Relaxed structures from a DFT study of AlCl3 adsorbed on bare NiSi(010), in the setting Pnma, whose b is the shortest axis

They can include metastable forms and reference structures, such as a clean host or a free molecule. Learned potentials proposed many of the starting structures, and made any amorphous part.

A slab (AlCl3Ni40Si40), relaxed in r2SCAN+rVV10 with the first 32 atoms held:
84
Lattice="10.1792 0 0 0 11.0949 0 0 0 28" pbc="T T F"
Si 4.181 0.468 5
Si 9.271 0.468 5
Si 1.636 2.305 5
Si 6.726 2.305 5
Ni 5.048 3.819 5
Ni 10.138 3.819 5
Ni 2.503 4.502 5
Ni 7.593 4.502 5
Si 4.181 6.016 5
Si 9.271 6.016 5
Si 1.636 7.853 5
Si 6.726 7.853 5
Ni 5.048 9.367 5
Ni 10.138 9.367 5
Ni 2.503 10.049 5
Ni 7.593 10.049 5
Ni 2.586 1.046 6.674
Ni 7.676 1.046 6.674
Ni 0.041 1.728 6.674
Ni 5.131 1.728 6.674
Si 3.453 3.242 6.674
Si 8.543 3.242 6.674
Si 0.908 5.079 6.674
Si 5.998 5.079 6.674
Ni 2.586 6.593 6.674
Ni 7.676 6.593 6.674
Ni 0.041 7.276 6.674
Ni 5.131 7.276 6.674
Si 3.453 8.79 6.674
Si 8.543 8.79 6.674
Si 0.908 10.627 6.674
Si 5.998 10.627 6.674
Si 4.177 5.813 8.171
Si 9.255 5.828 8.187
Si 1.623 8.04 8.17
Si 6.732 8.047 8.178
Si 4.162 0.574 8.402
Si 9.272 0.594 8.446
Si 1.633 2.201 8.427
Si 6.711 2.198 8.416
Ni 5.022 3.708 8.382
Ni 10.121 3.71 8.366
Ni 2.467 4.386 8.36
Ni 7.543 4.379 8.401
Ni 5.017 9.492 8.383
Ni 10.098 9.48 8.359
Ni 2.481 10.156 8.373
Ni 7.582 10.165 8.377
Ni 5.124 7.253 9.543
Ni 2.574 6.611 9.559
Ni 7.645 6.606 9.593
Ni 0.032 7.249 9.594
Si 0.884 5.145 9.901
Si 3.415 8.686 9.88
Si 8.507 8.699 9.901
Si 5.906 5.153 9.973
Ni 2.573 1.1 10.228
Ni 7.646 1.108 10.246
Ni 5.082 1.677 10.204
Si 8.663 3.318 10.198
Si 3.484 3.352 10.228
Si 0.963 10.562 10.175
Si 6.047 10.564 10.204
Ni 0.044 1.669 10.3
Si 6.643 2.845 11.477
Ni 2.443 5.011 11.51
Ni 7.6 4.951 11.462
Si 4.224 6.518 11.509
Ni 5.009 8.893 11.461
Ni 10.113 8.921 11.48
Si 9.239 0.012 11.635
Ni 10.122 4.207 11.641
Si 9.379 6.428 11.578
Si 1.692 7.387 11.565
Si 6.827 7.444 11.568
Ni 2.422 9.608 11.594
Ni 7.539 9.669 11.61
Si 4.106 11.083 11.61
Si 1.659 2.697 11.788
Ni 4.944 4.287 11.799
Cl 4.377 0.628 13.761
Al 2.878 2.41 13.898
Cl 4.405 3.978 14.103
Cl 1.852 2.093 15.701

A slab (AlCl3Ni40Si40), relaxed in r2SCAN+rVV10 with the first 32 atoms held:
84
Lattice="10.1792 0 0 0 11.0949 0 0 0 28" pbc="T T F"
Si 4.181 0.468 5
Si 9.271 0.468 5
Si 1.636 2.305 5
Si 6.726 2.305 5
Ni 5.048 3.819 5
Ni 10.138 3.819 5
Ni 2.503 4.502 5
Ni 7.593 4.502 5
Si 4.181 6.016 5
Si 9.271 6.016 5
Si 1.636 7.853 5
Si 6.726 7.853 5
Ni 5.048 9.367 5
Ni 10.138 9.367 5
Ni 2.503 10.049 5
Ni 7.593 10.049 5
Ni 2.586 1.046 6.674
Ni 7.676 1.046 6.674
Ni 0.041 1.728 6.674
Ni 5.131 1.728 6.674
Si 3.453 3.242 6.674
Si 8.543 3.242 6.674
Si 0.908 5.079 6.674
Si 5.998 5.079 6.674
Ni 2.586 6.593 6.674
Ni 7.676 6.593 6.674
Ni 0.041 7.276 6.674
Ni 5.131 7.276 6.674
Si 3.453 8.79 6.674
Si 8.543 8.79 6.674
Si 0.908 10.627 6.674
Si 5.998 10.627 6.674
Si 4.18 5.833 8.183
Si 9.275 5.842 8.182
Si 1.619 8.033 8.191
Si 6.719 8.033 8.185
Ni 7.56 4.402 8.338
Si 4.176 0.573 8.421
Si 9.245 0.577 8.404
Si 1.63 2.205 8.414
Si 6.72 2.205 8.42
Ni 5.028 3.712 8.373
Ni 10.122 3.722 8.373
Ni 2.471 4.393 8.368
Ni 5.022 9.483 8.396
Ni 10.091 9.489 8.415
Ni 2.486 10.151 8.377
Ni 7.57 10.154 8.373
Ni 2.581 6.611 9.597
Ni 7.666 6.599 9.581
Ni 5.123 7.242 9.606
Ni 0.014 7.266 9.62
Si 5.979 5.137 9.909
Si 0.871 5.174 9.906
Si 3.418 8.699 9.91
Si 8.44 8.707 9.95
Ni 2.554 1.105 10.24
Ni -0.001 1.701 10.185
Ni 5.112 1.659 10.247
Si 3.521 3.323 10.194
Si 8.577 3.356 10.176
Si 0.942 10.581 10.197
Ni 7.647 1.148 10.257
Si 6.184 10.492 10.266
Ni 2.464 4.971 11.512
Ni 7.562 4.986 11.542
Si 6.73 7.297 11.542
Ni 5.03 8.901 11.488
Ni 10.09 8.888 11.526
Si 4.143 11.067 11.544
Si 9.194 0.043 11.604
Si 1.582 2.788 11.592
Ni 4.988 4.219 11.635
Ni 10.069 4.221 11.615
Si 4.251 6.433 11.587
Si 9.38 6.442 11.609
Si 1.726 7.432 11.568
Ni 2.42 9.658 11.619
Si 6.686 2.783 11.652
Ni 7.574 9.479 11.865
Cl 9.823 0.612 13.697
Al 9.493 9.367 13.75
Cl 7.348 9.52 14.225
Cl 0.446 8.609 15.342

A slab (AlCl3Ni40Si40), relaxed in r2SCAN+rVV10 with the first 32 atoms held:
84
Lattice="10.1792 0 0 0 11.0949 0 0 0 28" pbc="T T F"
Si 4.181 0.468 5
Si 9.271 0.468 5
Si 1.636 2.305 5
Si 6.726 2.305 5
Ni 5.048 3.819 5
Ni 10.138 3.819 5
Ni 2.503 4.502 5
Ni 7.593 4.502 5
Si 4.181 6.016 5
Si 9.271 6.016 5
Si 1.636 7.853 5
Si 6.726 7.853 5
Ni 5.048 9.367 5
Ni 10.138 9.367 5
Ni 2.503 10.049 5
Ni 7.593 10.049 5
Ni 2.586 1.046 6.674
Ni 7.676 1.046 6.674
Ni 0.041 1.728 6.674
Ni 5.131 1.728 6.674
Si 3.453 3.242 6.674
Si 8.543 3.242 6.674
Si 0.908 5.079 6.674
Si 5.998 5.079 6.674
Ni 2.586 6.593 6.674
Ni 7.676 6.593 6.674
Ni 0.041 7.276 6.674
Ni 5.131 7.276 6.674
Si 3.453 8.79 6.674
Si 8.543 8.79 6.674
Si 0.908 10.627 6.674
Si 5.998 10.627 6.674
Si 4.178 5.843 8.188
Si 9.274 5.843 8.185
Si 1.615 8.025 8.19
Si 6.723 8.032 8.189
Ni 7.56 4.408 8.339
Si 4.169 0.577 8.41
Si 9.254 0.578 8.415
Si 1.631 2.202 8.427
Si 6.717 2.219 8.401
Ni 5.025 3.72 8.371
Ni 10.121 3.72 8.375
Ni 2.47 4.397 8.359
Ni 5.033 9.492 8.432
Ni 10.087 9.483 8.4
Ni 2.49 10.151 8.37
Ni 7.575 10.15 8.372
Ni 2.572 6.6 9.609
Ni 7.67 6.606 9.593
Ni 5.128 7.249 9.62
Ni 0.011 7.259 9.624
Si 5.978 5.145 9.908
Si 0.872 5.158 9.914
Si 3.394 8.68 9.885
Si 8.444 8.715 9.982
Ni 7.648 1.158 10.223
Ni 5.111 1.681 10.207
Ni 10.178 1.683 10.237
Si 3.505 3.33 10.188
Si 8.583 3.363 10.176
Si 6.153 10.547 10.246
Si 0.999 10.558 10.186
Ni 2.56 1.117 10.265
Ni 2.461 4.961 11.528
Ni 7.557 4.991 11.545
Ni 5.025 8.914 11.481
Ni 10.127 8.939 11.47
Si 9.177 11.053 11.499
Si 4.138 0.032 11.593
Si 1.588 2.77 11.634
Si 6.685 2.793 11.635
Ni 4.983 4.217 11.626
Ni 10.07 4.203 11.625
Si 4.254 6.424 11.586
Si 9.38 6.427 11.604
Si 6.751 7.329 11.554
Si 1.695 7.398 11.589
Ni 2.461 9.618 11.63
Ni 7.513 9.534 11.869
Cl 4.536 0.616 13.745
Al 5.282 9.492 13.715
Cl 7.366 9.852 14.251
Cl 4.208 8.487 15.213

A slab (AlCl3Ni40Si40), relaxed in rev-vdW-DF2 with the first 32 atoms held:
84
Lattice="10.2708 0 0 0 11.1947 0 0 0 28.252" pbc="T T F"
Si 4.219 0.472 5.045
Si 9.354 0.472 5.045
Si 1.651 2.326 5.045
Si 6.787 2.326 5.045
Ni 5.093 3.853 5.045
Ni 10.229 3.853 5.045
Ni 2.526 4.543 5.045
Ni 7.661 4.543 5.045
Si 4.219 6.07 5.045
Si 9.354 6.07 5.045
Si 1.651 7.924 5.045
Si 6.787 7.924 5.045
Ni 5.093 9.451 5.045
Ni 10.229 9.451 5.045
Ni 2.526 10.139 5.045
Ni 7.661 10.139 5.045
Ni 2.609 1.055 6.734
Ni 7.745 1.055 6.734
Ni 0.041 1.744 6.734
Ni 5.177 1.744 6.734
Si 3.484 3.271 6.734
Si 8.62 3.271 6.734
Si 0.916 5.125 6.734
Si 6.052 5.125 6.734
Ni 2.609 6.652 6.734
Ni 7.745 6.652 6.734
Ni 0.041 7.341 6.734
Ni 5.177 7.341 6.734
Si 3.484 8.869 6.734
Si 8.62 8.869 6.734
Si 0.916 10.723 6.734
Si 6.052 10.723 6.734
Si 4.205 5.908 8.271
Si 9.345 5.912 8.27
Si 1.64 8.084 8.271
Si 6.762 8.091 8.276
Ni 10.21 3.762 8.429
Ni 2.49 4.434 8.432
Ni 7.63 4.443 8.435
Ni 10.201 9.55 8.427
Ni 2.502 10.226 8.435
Ni 7.647 10.238 8.435
Si 4.183 0.565 8.464
Si 9.348 0.576 8.505
Si 1.623 2.222 8.491
Si 6.764 2.236 8.475
Ni 5.067 3.764 8.457
Ni 5.045 9.568 8.473
Ni 2.599 6.671 9.711
Ni 7.742 6.683 9.72
Ni 0.041 7.307 9.726
Ni 5.146 7.329 9.723
Si 0.907 5.175 9.997
Si 6.032 5.225 9.985
Si 8.606 8.794 9.98
Si 3.407 8.807 10.059
Ni 5.135 1.709 10.243
Ni 2.593 1.093 10.283
Ni 7.719 1.108 10.29
Ni 0.041 1.676 10.349
Si 3.44 3.315 10.277
Si 8.726 3.339 10.251
Si 1.008 10.613 10.268
Si 6.111 10.667 10.263
Si 6.741 2.784 11.629
Ni 5.012 4.192 11.643
Ni 2.477 4.969 11.634
Ni 7.658 4.953 11.572
Ni 5.076 9.044 11.584
Ni 10.187 9.015 11.599
Si 4.176 0.033 11.695
Si 9.316 0.051 11.701
Ni 10.205 4.192 11.722
Si 4.312 6.431 11.694
Si 9.47 6.425 11.709
Si 1.724 7.492 11.69
Si 6.89 7.562 11.697
Ni 7.617 9.791 11.697
Si 1.631 2.655 11.909
Ni 2.44 9.751 11.874
Cl 4.58 0.994 13.774
Al 2.316 1.476 13.964
Cl 1.679 10.537 14.009
Cl 2.043 2.405 15.84

A slab (AlCl3Ni40Si40), relaxed in vdW-DF2 with the first 32 atoms held:
84
Lattice="10.5823 0 0 0 11.5342 0 0 0 29.1088" pbc="T T F"
Si 4.347 0.486 5.198
Si 9.638 0.486 5.198
Si 1.701 2.396 5.198
Si 6.992 2.396 5.198
Ni 5.248 3.97 5.198
Ni 10.54 3.97 5.198
Ni 2.602 4.68 5.198
Ni 7.894 4.68 5.198
Si 4.347 6.254 5.198
Si 9.638 6.254 5.198
Si 1.701 8.164 5.198
Si 6.992 8.164 5.198
Ni 5.248 9.738 5.198
Ni 10.54 9.738 5.198
Ni 2.602 10.447 5.198
Ni 7.894 10.447 5.198
Ni 2.688 1.087 6.938
Ni 7.98 1.087 6.938
Ni 0.043 1.796 6.938
Ni 5.334 1.796 6.938
Si 3.59 3.37 6.938
Si 8.881 3.37 6.938
Si 0.944 5.28 6.938
Si 6.236 5.28 6.938
Ni 2.688 6.854 6.938
Ni 7.98 6.854 6.938
Ni 0.043 7.564 6.938
Ni 5.334 7.564 6.938
Si 3.59 9.138 6.938
Si 8.881 9.138 6.938
Si 0.944 11.048 6.938
Si 6.236 11.048 6.938
Si 4.3 0.484 8.65
Si 6.955 2.409 8.64
Ni 10.546 3.973 8.65
Si 4.316 6.21 8.631
Si 9.599 6.206 8.604
Si 1.673 8.219 8.615
Si 6.947 8.217 8.625
Ni 7.907 10.449 8.637
Si 9.641 0.487 8.673
Si 1.672 2.385 8.67
Ni 5.25 3.987 8.671
Ni 2.607 4.622 8.687
Ni 7.891 4.639 8.66
Ni 5.237 9.797 8.713
Ni 10.545 9.785 8.664
Ni 2.604 10.438 8.663
Si 0.933 5.336 10.338
Ni 2.646 6.892 10.286
Ni 7.952 6.917 10.31
Ni 5.285 7.529 10.34
Ni 10.58 7.522 10.273
Si 8.88 9.092 10.337
Ni 7.978 1.138 10.365
Ni 5.306 1.739 10.401
Si 8.958 3.322 10.394
Si 6.253 5.363 10.355
Si 3.536 9.089 10.422
Si 1.02 11.047 10.448
Si 6.31 11.093 10.411
Ni 2.668 1.129 10.452
Ni 0.055 1.718 10.492
Si 3.575 3.295 10.451
Ni 7.912 4.723 11.846
Ni 5.248 9.697 11.845
Ni 5.235 4.037 11.864
Ni 10.515 4.066 11.918
Ni 2.54 4.714 11.858
Ni 10.488 9.688 11.878
Ni 7.884 10.37 11.932
Si 4.318 0.245 11.976
Si 7.008 2.598 11.963
Si 4.313 6.16 12.019
Si 1.615 8.119 12.039
Si 9.596 0.33 12.071
Si 9.655 6.221 12.063
Si 7 8.221 12.06
Ni 2.532 10.285 12.117
Si 1.654 2.538 12.214
Cl 4.571 1.329 14.241
Al 2.277 1.564 14.409
Cl 1.752 10.94 14.52
Cl 1.784 2.67 16.158
